Relaxed surfaces of Hf3C2Zn2 (R-3m)

Miller indices refer to the conventional cell with roughly a = 3.3 Å, c = 33.6 Å. A slab's termination, or an adsorbate's site, needn't be the most stable one. Unless it was free, the lattice is the bulk crystal's, which may come from another functional.

A (01-15) slab (8 C, 12 Hf and 8 Zn atoms), relaxed in r2SCAN:
28
Lattice="3.2807 0 0 1.6404 12.3043 0 0 0 24.434" pbc="T T F"
Hf 1.64 1.931 7.801
C 3.281 0.508 7.877
Hf 3.281 11.189 8.38
C 1.64 9.571 8.585
Zn 1.64 5.725 9.047
Hf 3.281 8.167 9.041
Zn 3.281 3.85 9.063
Hf 3.281 0.84 10.171
C 3.281 11.669 10.565
Zn 1.64 2.996 10.807
Hf 1.64 10.109 10.928
C 3.281 8.472 11.229
Zn 3.281 4.716 11.694
Hf 1.64 7.034 11.667
Zn 3.281 2.121 12.74
Hf 3.281 12.108 12.767
C 1.64 10.67 13.205
Hf 3.281 9.033 13.506
Zn 1.64 3.841 13.627
C 1.64 7.473 13.869
Hf 3.281 5.997 14.262
Zn 1.64 1.112 15.387
Zn 3.281 2.987 15.371
Hf 1.64 10.975 15.393
C 3.281 9.57 15.849
Hf 1.64 7.952 16.054
Hf 1.64 4.906 16.633
C 3.281 6.329 16.557

A (0001) slab (2 C, 3 Hf and 2 Zn atoms), relaxed in r2SCAN:
7
Lattice="3.2807 0 0 -1.6404 2.8412 0 0 0 24.5564" pbc="T T F"
Zn 0 0 7.592
Hf 1.64 0.947 9.712
C 0 1.894 10.89
Hf 0 0 12.278
C 1.64 0.947 13.666
Hf 0 1.894 14.845
Zn 0 0 16.964

A (01-18) slab (10 C, 15 Hf and 10 Zn atoms), relaxed in r2SCAN:
35
Lattice="3.2807 0 0 0 13.652 0 0 0 25.0305" pbc="T T F"
C 0 4.031 7.516
Hf 1.64 5.473 7.574
C 0 0.667 7.721
Hf 1.64 2.35 7.761
Zn 0 10.02 8.03
Hf 1.64 12.863 7.963
Zn 0 7.481 8.772
Hf 0 4.092 9.839
C 1.64 2.534 9.962
Hf 0 0.907 10.093
Zn 1.64 8.964 10.173
C 1.64 12.866 10.161
Hf 0 11.388 10.422
Zn 1.64 6.338 10.619
Hf 1.64 2.625 12.182
C 0 1.118 12.402
Zn 0 7.589 12.363
Hf 1.64 13.113 12.515
C 0 11.456 12.629
Zn 0 4.984 12.668
Hf 1.64 9.949 12.849
Zn 1.64 6.236 14.411
Hf 0 1.186 14.609
Zn 1.64 3.61 14.857
Hf 0 11.667 14.938
C 1.64 13.36 14.87
C 1.64 10.04 15.069
Hf 0 8.482 15.191
Zn 0 5.093 16.259
Zn 0 2.553 17.001
Hf 1.64 13.363 17.067
Hf 1.64 10.224 17.27
C 0 11.907 17.31
Hf 1.64 7.101 17.457
C 0 8.543 17.515

A (0 1 -1 11) slab (10 C, 15 Hf and 10 Zn atoms), relaxed in r2SCAN with the first 13 atoms held:
35
Lattice="3.2807 0 0 1.6404 15.4111 0 0 0 24.8537" pbc="T T F"
C 3.281 8.033 10.49
Hf 1.64 9.696 10.73
C 3.281 11.358 10.97
Hf 1.64 12.871 11.073
Zn 1.64 2.333 11.687
Zn 3.281 15.137 11.866
Hf 3.281 4.599 12.481
C 1.64 6.112 12.584
Hf 3.281 7.775 12.824
C 1.64 9.438 13.064
Hf 3.281 10.951 13.166
Zn 3.281 0.413 13.781
Zn 1.64 13.217 13.96
Zn 1.64 5.913 7.76
Hf 3.281 8.441 8.317
C 1.64 9.909 8.364
Hf 3.281 11.522 8.728
Zn 1.64 2.43 8.751
C 1.64 13.193 8.767
Hf 3.281 14.61 8.959
Zn 3.281 4.298 9.51
Zn 3.281 1.124 10.161
Hf 1.64 6.526 10.432
Hf 1.64 2.672 14.549
C 3.281 4.223 14.684
Hf 1.64 5.864 14.883
C 3.281 7.54 15.174
Hf 1.64 9.04 15.252
Zn 3.281 14.285 15.596
Zn 3.281 11.628 15.782
Hf 3.281 0.909 16.651
C 1.64 2.339 16.838
Hf 3.281 4 16.891
C 1.64 5.626 17.248
Hf 3.281 7.07 17.311

A (0 1 -1 11) slab (10 C, 15 Hf and 10 Zn atoms), relaxed in r2SCAN:
35
Lattice="3.2807 0 0 1.6404 15.4111 0 0 0 25.6474" pbc="T T F"
Zn 1.641 5.99 7.776
Hf 3.281 8.568 8.336
C 1.641 10.032 8.444
Hf 3.281 11.642 8.837
C 1.64 13.302 8.924
Hf 3.281 14.728 9.08
Zn 3.281 4.252 9.569
Zn 3.281 1.42 9.982
Hf 1.64 6.556 10.401
C 3.281 8.068 10.487
Hf 1.641 9.742 10.788
C 3.281 11.414 11.04
Hf 1.64 12.993 11.245
Zn 1.641 2.695 11.338
Zn 1.641 0.025 11.807
Hf 3.281 4.636 12.451
C 1.64 6.141 12.572
Hf 3.281 7.775 12.824
C 1.64 9.409 13.076
Hf 3.281 10.914 13.196
Zn 3.281 0.114 13.841
Zn 1.64 12.855 14.309
Hf 1.64 2.557 14.402
C 3.281 4.136 14.607
Hf 1.64 5.808 14.859
C 3.281 7.482 15.161
Hf 1.64 8.994 15.246
Zn 3.28 14.13 15.665
Zn 3.281 11.298 16.079
Hf 3.281 0.822 16.568
C 1.64 2.248 16.723
Hf 3.281 3.908 16.81
C 1.64 5.518 17.203
Hf 3.281 6.982 17.312
Zn 1.64 9.56 17.871

A (0 1 -1 11) slab (16 C, 24 Hf and 16 Zn atoms), relaxed in r2SCAN:
56
Lattice="3.2807 0 0 1.6404 15.4111 0 0 0 31.9285" pbc="T T F"
Zn 1.638 5.634 8.013
Hf 3.28 8.458 8.43
C 1.64 9.924 8.453
C 1.64 13.224 8.747
Hf 3.28 11.537 8.757
Hf 3.28 14.656 8.842
Zn 3.28 4.137 9.717
Zn 3.281 1.348 9.94
Hf 1.64 6.606 10.507
C 3.28 8.103 10.595
Hf 1.64 9.768 10.847
C 3.28 11.409 10.984
Hf 1.64 12.956 11.04
Zn 1.64 2.543 11.57
Zn 3.281 15.253 11.63
Hf 3.28 4.706 12.54
C 1.64 6.223 12.668
Hf 3.281 7.887 12.92
C 1.64 9.569 13.19
Hf 3.281 11.099 13.241
Zn 3.281 0.669 13.45
Zn 1.64 13.514 13.785
Hf 1.64 2.737 14.52
C 3.281 4.249 14.682
Hf 1.64 5.906 14.965
C 3.281 7.583 15.252
Hf 1.64 9.091 15.388
Zn 3.281 13.857 15.744
Zn 3.281 11.342 16.185
Hf 3.281 0.697 16.54
C 1.64 2.205 16.677
Hf 3.281 3.882 16.963
C 1.64 5.539 17.246
Hf 3.281 7.051 17.408
Zn 1.64 11.686 18.143
Zn 1.64 9.119 18.478
C 3.281 0.22 18.738
Hf 3.281 14.101 18.687
Hf 1.641 1.901 19.009
C 3.281 3.565 19.261
Hf 1.641 5.082 19.388
Zn 3.281 9.946 20.299
Zn 3.281 7.245 20.359
Hf 1.641 12.243 20.889
C 3.281 13.791 20.944
Hf 3.281 0.02 21.082
C 1.641 1.685 21.333
Hf 3.281 3.182 21.421
Zn 1.64 8.44 21.988
Zn 1.641 5.651 22.211
Hf 3.281 10.543 23.087
C 1.641 11.976 23.182
Hf 3.281 13.663 23.172
Hf 1.641 1.331 23.499
C 1.641 15.276 23.475
Zn 3.283 4.154 23.916

A (02-27) slab (16 C, 24 Hf and 16 Zn atoms), relaxed in r2SCAN with the first 24 atoms held:
56
Lattice="3.2807 0 0 1.6404 23.661 0 0 0 27.0321" pbc="T T F"
Zn 3.281 3.661 11.35
Hf 1.64 20.477 11.325
Hf 3.281 11.248 11.591
C 3.281 18.879 11.845
C 1.64 9.846 12.168
Hf 1.64 17.477 12.423
Zn 3.281 1.403 12.664
Hf 3.281 8.248 12.689
Zn 3.281 15.094 12.714
Hf 3.281 22.68 12.955
C 1.64 6.651 13.209
C 1.64 21.278 13.532
Hf 3.281 5.249 13.786
Zn 3.281 12.835 14.028
Zn 1.64 2.865 14.077
Hf 3.281 19.681 14.052
Hf 1.64 10.452 14.318
C 1.64 18.083 14.573
C 3.281 9.05 14.896
Hf 3.281 16.681 15.15
Zn 1.64 0.607 15.391
Hf 1.64 7.452 15.416
Zn 1.64 14.298 15.441
Hf 1.64 21.884 15.682
Hf 1.64 0.496 7.707
C 1.64 22.821 7.986
Hf 3.281 21.272 8.714
Hf 1.64 11.959 9.049
C 1.64 19.694 9.094
C 3.281 10.569 9.358
Hf 3.281 18.336 9.698
Zn 3.281 14.068 9.93
Zn 1.64 15.925 10.004
Zn 1.64 2.214 10.056
Hf 1.64 9.034 10.07
Hf 1.64 23.513 10.261
C 3.281 7.443 10.46
C 3.281 22.047 10.798
Hf 1.64 6.076 11.05
Zn 1.64 13.466 11.794
C 3.281 5.97 15.969
Zn 3.281 2.42 16.06
C 3.281 20.469 16.252
Hf 1.64 4.567 16.587
Zn 1.64 12.036 16.642
Hf 1.64 18.923 16.656
Hf 3.281 9.679 17.018
C 3.281 17.364 17.34
Zn 3.281 0.228 17.627
C 1.64 8.35 17.64
Zn 3.281 13.725 17.569
Hf 1.64 16.02 17.809
Zn 1.64 1.967 18.146
Hf 3.281 6.788 18.066
C 1.64 5.311 18.822
Hf 3.281 3.943 19.177

A (02-27) slab (24 C, 36 Hf and 24 Zn atoms), relaxed in r2SCAN with the first 24 atoms held:
84
Lattice="3.2807 0 0 1.6404 23.661 0 0 0 32.4869" pbc="T T F"
Zn 1.64 2.865 14.077
Hf 3.281 19.681 14.052
Hf 1.64 10.452 14.318
C 1.64 18.083 14.573
C 3.281 9.05 14.896
Hf 3.281 16.681 15.15
Zn 1.64 0.607 15.391
Hf 1.64 7.452 15.416
Zn 1.64 14.298 15.441
Hf 1.64 21.884 15.682
C 3.281 5.855 15.936
C 3.281 20.482 16.259
Hf 1.64 4.453 16.514
Zn 3.281 2.069 16.805
Zn 1.64 12.039 16.755
Hf 1.64 18.885 16.78
Hf 3.281 9.656 17.046
C 3.281 17.287 17.3
C 1.64 8.254 17.623
Hf 1.64 15.885 17.878
Hf 3.281 6.656 18.144
Zn 1.64 23.472 18.119
Zn 3.281 13.502 18.168
Hf 3.281 21.088 18.41
Hf 1.64 0.559 7.745
C 1.64 22.891 8.034
Hf 3.281 21.323 8.737
Hf 1.64 11.947 9.109
C 1.64 19.75 9.099
C 3.281 10.55 9.381
Hf 3.281 18.382 9.683
Zn 1.64 15.931 9.93
Zn 1.64 2.263 10.086
Hf 1.64 8.991 10.069
Zn 3.281 14.044 10.109
Hf 1.64 23.559 10.319
C 3.281 7.397 10.464
C 3.281 22.082 10.82
Hf 1.64 6.035 11.052
Hf 1.64 20.523 11.355
Zn 3.281 3.609 11.477
Hf 3.281 11.176 11.624
C 3.281 18.895 11.833
Zn 1.64 13.402 11.96
C 1.64 9.736 12.164
Hf 1.64 17.508 12.403
Hf 3.281 8.221 12.715
Zn 3.281 1.345 12.843
Zn 3.281 15.158 12.775
Hf 3.281 22.688 12.98
C 1.64 6.614 13.203
C 1.64 21.263 13.544
Hf 3.281 5.245 13.793
Zn 3.281 12.81 14.049
C 1.64 5.111 18.68
C 1.64 19.701 18.98
Zn 1.64 1.458 19.137
Hf 3.281 3.723 19.316
Zn 3.281 11.203 19.395
Hf 3.281 18.088 19.472
Hf 1.64 8.888 19.754
C 1.64 16.569 20.023
Zn 1.64 12.919 20.25
C 3.281 7.531 20.348
Hf 3.281 15.136 20.57
Zn 3.281 22.617 20.814
Hf 1.64 5.945 20.865
Zn 3.281 0.935 21.076
Hf 1.64 20.204 21.153
C 3.281 4.451 21.452
C 3.281 18.846 21.724
Hf 1.64 3.028 22.033
Zn 3.281 12.326 22.091
Hf 1.64 17.291 22.127
Zn 1.64 10.504 22.178
Hf 3.281 8.143 22.478
C 3.281 15.744 22.818
Zn 1.64 22.421 22.927
C 1.64 6.818 23.1
Hf 1.64 14.358 23.102
Zn 1.64 0.516 23.362
Hf 3.281 5.258 23.53
C 1.64 3.778 24.295
Hf 3.281 2.423 24.646

A (01-12) slab (8 C, 12 Hf and 8 Zn atoms), relaxed in r2SCAN with the first 10 atoms held:
28
Lattice="3.2807 0 0 0 11.5135 0 0 0 26.869" pbc="T T F"
Hf 1.64 10.111 11.748
Zn 1.64 3.311 12.534
C 0 8.587 12.454
Hf 0 0.979 13.105
Hf 1.64 7.263 13.193
Zn 0 4.931 13.764
C 1.64 11.168 13.844
Hf 0 9.644 14.55
Zn 0 2.843 15.336
C 1.64 8.119 15.256
Hf 0 1.816 7.734
C 1.64 0.52 8.159
Hf 0 10.576 9.064
C 1.64 9.051 9.631
Zn 0 3.803 9.904
Hf 1.64 1.474 10.338
Hf 0 7.762 10.379
C 0 0.083 11.043
Zn 1.64 5.418 11.017
Zn 1.64 4.682 15.815
Hf 1.64 0.459 15.963
Hf 0 6.817 15.965
C 0 10.652 16.68
Hf 1.64 9.14 17.255
Zn 1.64 2.991 17.592
C 0 7.642 18.094
Hf 1.64 6.299 18.594
Zn 0 4.11 19.231

A (10-11) slab (8 C, 12 Hf and 8 Zn atoms), relaxed in r2SCAN with the first 14 atoms held:
28
Lattice="3.2807 0 0 -1.6404 11.3961 0 0 0 27.6966" pbc="T T F"
C 0 1.54 11.374
Hf 1.64 8.991 11.703
Zn 1.64 4.998 12.036
Hf 1.64 0.236 12.433
Zn 0 6.871 12.83
Hf 0 2.878 13.163
C 1.64 10.328 13.492
C 1.64 1.776 14.205
Hf 0 9.227 14.534
Zn 0 5.234 14.867
Hf 0 0.472 15.264
Zn 1.64 7.107 15.661
Hf 1.64 3.114 15.994
C 0 10.564 16.323
Hf 0 2.28 7.672
C 1.64 1.185 8.469
Zn 0 4.729 9.147
Hf 0 0.011 9.73
Zn 1.64 6.486 10.074
Hf 1.64 2.669 10.315
C 0 10.107 10.664
C 0 1.997 17.032
Hf 1.64 9.435 17.381
Zn 1.64 5.618 17.622
Hf 1.64 0.698 17.967
Zn 0 7.376 18.549
C 1.64 10.92 19.227
Hf 0 9.824 20.024

A (01-11) slab (24 C, 36 Hf and 24 Zn atoms), relaxed in r2SCAN with the first 40 atoms held:
84
Lattice="3.2807 0 0 -1.6404 34.1882 0 0 0 28.7293" pbc="T T F"
Hf 0 8.282 11.791
C 0 32.255 11.89
Hf 1.64 22.241 12.005
C 0 12.228 12.121
Hf 1.64 2.012 12.219
Zn 1.64 27.003 12.402
Zn 1.64 6.005 12.552
Hf 1.64 30.996 12.735
C 0 20.78 12.834
Hf 1.64 10.766 12.949
C 0 0.753 13.064
Hf 0 24.725 13.163
Zn 1.64 15.528 13.346
Zn 0 28.718 13.496
Hf 1.64 19.521 13.679
C 0 9.305 13.777
Hf 0 33.48 13.893
C 1.64 23.467 14.008
Hf 0 13.251 14.106
Zn 1.64 4.053 14.29
Zn 0 17.243 14.439
Hf 1.64 8.046 14.623
C 1.64 32.018 14.721
Hf 0 22.005 14.837
C 1.64 11.992 14.952
Hf 0 1.776 15.05
Zn 0 26.767 15.234
Zn 0 5.769 15.383
Hf 0 30.76 15.567
C 1.64 20.544 15.665
Hf 0 10.53 15.78
C 1.64 0.517 15.896
Hf 1.64 24.489 15.994
Zn 0 15.292 16.177
Zn 1.64 28.482 16.327
Hf 0 19.285 16.51
C 1.64 9.069 16.609
Hf 1.64 33.244 16.724
C 0 23.23 16.839
Hf 1.64 13.014 16.938
Hf 0 25.153 7.653
C 1.64 23.935 8.241
Hf 0 13.519 8.56
C 1.64 12.265 9.193
Zn 1.64 15.667 9.191
Zn 0 17.491 9.326
Hf 0 22.559 9.269
Hf 0 2.069 9.515
Zn 0 27.258 9.547
C 1.64 21.13 9.955
Zn 1.64 4.221 10.056
C 1.64 0.829 10.166
Zn 0 6.025 10.165
Hf 0 10.96 10.239
Hf 1.64 25.023 10.336
Zn 1.64 28.822 10.738
Hf 0 19.888 10.77
C 1.64 9.535 10.962
Hf 1.64 13.438 11.234
C 0 23.706 11.173
Hf 1.64 33.692 11.187
Zn 0 15.678 11.319
Zn 1.64 17.624 11.544
Zn 0 4.184 12.163
Zn 0 3.799 17.08
Zn 1.64 16.99 17.157
Hf 0 7.763 17.431
Hf 1.64 21.785 17.543
C 0 31.818 17.562
C 0 11.774 17.789
Hf 1.64 1.52 17.889
Zn 1.64 26.683 18.015
Zn 1.64 5.48 18.097
Hf 1.64 30.511 18.409
Hf 1.64 10.293 18.478
C 0 20.409 18.584
C 0 0.299 18.744
Hf 1.64 19.165 19.136
Zn 0 28.283 19.194
Hf 0 33.026 19.44
C 0 8.919 19.51
Hf 1.64 7.667 20.057
C 1.64 31.666 20.482
Hf 0 30.441 21.072

A (02-21) slab (16 C, 24 Hf and 16 Zn atoms), relaxed in r2SCAN with the first 26 atoms held:
56
Lattice="3.2807 0 0 -1.6404 22.733 0 0 0 28.5061" pbc="T T F"
Hf 1.64 13.719 11.758
Zn 1.64 17.722 11.925
Hf 1.64 22.496 12.124
Zn 0 4.537 12.323
Hf 0 8.541 12.49
C 0 12.496 12.655
C 0 21.07 13.012
Hf 1.64 2.293 13.177
Zn 1.64 6.297 13.344
Hf 1.64 11.071 13.543
Zn 1.64 15.845 13.742
Hf 1.64 19.848 13.909
C 0 1.071 14.074
C 0 9.645 14.432
Hf 0 13.601 14.597
Zn 0 17.604 14.764
Hf 0 22.378 14.963
Zn 1.64 4.419 15.162
Hf 1.64 8.422 15.329
C 1.64 12.378 15.494
C 1.64 20.952 15.851
Hf 0 2.175 16.016
Zn 0 6.178 16.183
Hf 0 10.952 16.382
Zn 0 15.726 16.581
Hf 0 19.73 16.748
Hf 1.64 2.465 7.655
C 0 1.273 8.296
Hf 0 13.668 9.054
Zn 1.64 15.854 9.43
Hf 0 22.676 9.386
Zn 1.64 4.66 9.455
Zn 0 17.674 9.607
C 1.64 12.454 9.763
C 1.64 21.276 10.137
Hf 0 2.46 10.338
Zn 0 6.279 10.579
Hf 0 11.172 10.836
Hf 0 20.064 11.005
C 1.64 1.182 11.232
C 1.64 9.762 11.611
Zn 0 15.875 11.552
C 1.64 0.943 16.908
C 1.64 9.563 17.279
Hf 1.64 13.463 17.446
Zn 1.64 17.464 17.496
Hf 1.64 22.269 17.674
Zn 0 4.448 17.94
Hf 0 8.291 18.177
C 0 12.276 18.349
C 0 20.937 18.773
Zn 1.64 6.096 19.052
Hf 1.64 10.846 19.105
Hf 1.64 19.718 19.379
C 0 9.529 20.202
Hf 1.64 8.329 20.842

A (31-45) slab (28 C, 42 Hf and 28 Zn atoms), relaxed in r2SCAN with the first 42 atoms held:
98
Lattice="11.5135 0 0 1.4022 11.7453 0 0 0 27.8545" pbc="T T F"
Zn 7.268 3.714 11.736
Hf 10.067 8.42 11.744
C 10.456 1.501 11.869
Hf 0.935 6.303 11.97
C 2.927 11.105 12.072
Hf 3.316 4.186 12.197
Zn 6.115 8.892 12.204
Zn 7.735 6.866 12.519
Hf 10.535 11.571 12.527
C 10.924 4.652 12.652
Hf 1.402 9.454 12.753
C 1.992 2.511 12.855
Zn 5.18 0.298 12.987
Hf 3.783 7.337 12.979
Hf 9.6 2.978 13.309
Zn 8.203 10.017 13.302
C 11.391 7.804 13.434
Hf 0.467 0.861 13.536
C 2.459 5.663 13.637
Zn 5.648 3.449 13.77
Hf 4.251 10.489 13.762
Zn 7.268 1.423 14.085
Hf 10.067 6.129 14.092
C 11.859 10.955 14.217
Hf 0.935 4.012 14.319
C 2.927 8.814 14.42
Hf 3.316 1.895 14.545
Zn 6.115 6.601 14.552
Zn 7.735 4.575 14.868
Hf 10.535 9.28 14.875
C 10.924 2.361 15
Hf 1.402 7.164 15.101
C 1.992 0.22 15.203
Hf 3.783 5.047 15.328
Zn 6.583 9.752 15.335
Hf 9.6 0.687 15.658
Zn 8.203 7.726 15.65
C 11.391 5.513 15.783
Hf 1.87 10.315 15.884
C 2.459 3.372 15.986
Zn 5.648 1.158 16.118
Hf 4.251 8.198 16.111
Hf 3.098 8.686 7.62
C 1.938 7.122 8.292
Hf 2.492 0.041 8.508
Zn 5.538 8.384 8.903
C 2.395 10.236 8.886
Hf 11.949 5.524 9.008
Zn 5.122 1.462 9.15
Hf 2.89 3.185 9.183
C 10.393 3.877 9.632
C 1.576 1.565 9.667
Zn 5.461 4.137 9.801
Hf 3.376 6.445 9.838
Hf 12.473 8.573 9.77
Zn 6.636 6.377 9.943
Zn 6.233 10.791 9.86
Hf 9.119 2.299 10.255
C 10.983 6.938 10.287
Zn 7.633 8.669 10.259
C 1.955 4.781 10.415
Hf 1.461 11.671 10.476
Zn 6.922 0.237 10.737
Hf 3.8 9.614 10.657
Hf 9.584 5.324 10.979
C 11.436 10.075 11.084
Hf 0.455 3.144 11.157
C 2.461 7.925 11.283
Hf 2.867 1.005 11.45
Zn 5.337 2.269 11.527
Zn 5.67 5.575 12.156
Hf 10.01 3.843 16.425
Zn 8.62 10.964 16.524
Zn 6.117 3.63 16.571
C 11.887 8.671 16.554
Hf 0.937 1.721 16.684
C 2.91 6.534 16.769
Hf 4.724 11.308 16.843
Zn 7.054 5.946 16.98
Hf 10.482 7.001 17.199
Zn 7.655 1.732 17.402
Hf 1.343 4.946 17.353
C 10.995 0.098 17.452
Hf 3.715 2.554 17.638
C 3.383 9.659 17.569
Zn 8.437 8.847 17.932
Hf 11.019 10.15 17.969
Hf 1.842 8.026 18.114
C 2.512 0.95 18.242
C 11.407 3.278 18.178
Hf 10.072 1.694 18.649
Zn 7.969 3.994 18.551
Hf 2.388 11.063 18.858
C 11.96 6.376 18.953
Zn 8.418 6.419 19.054
Hf 10.6 4.781 19.449
C 12.358 9.464 19.563
Hf 10.974 7.929 20.032
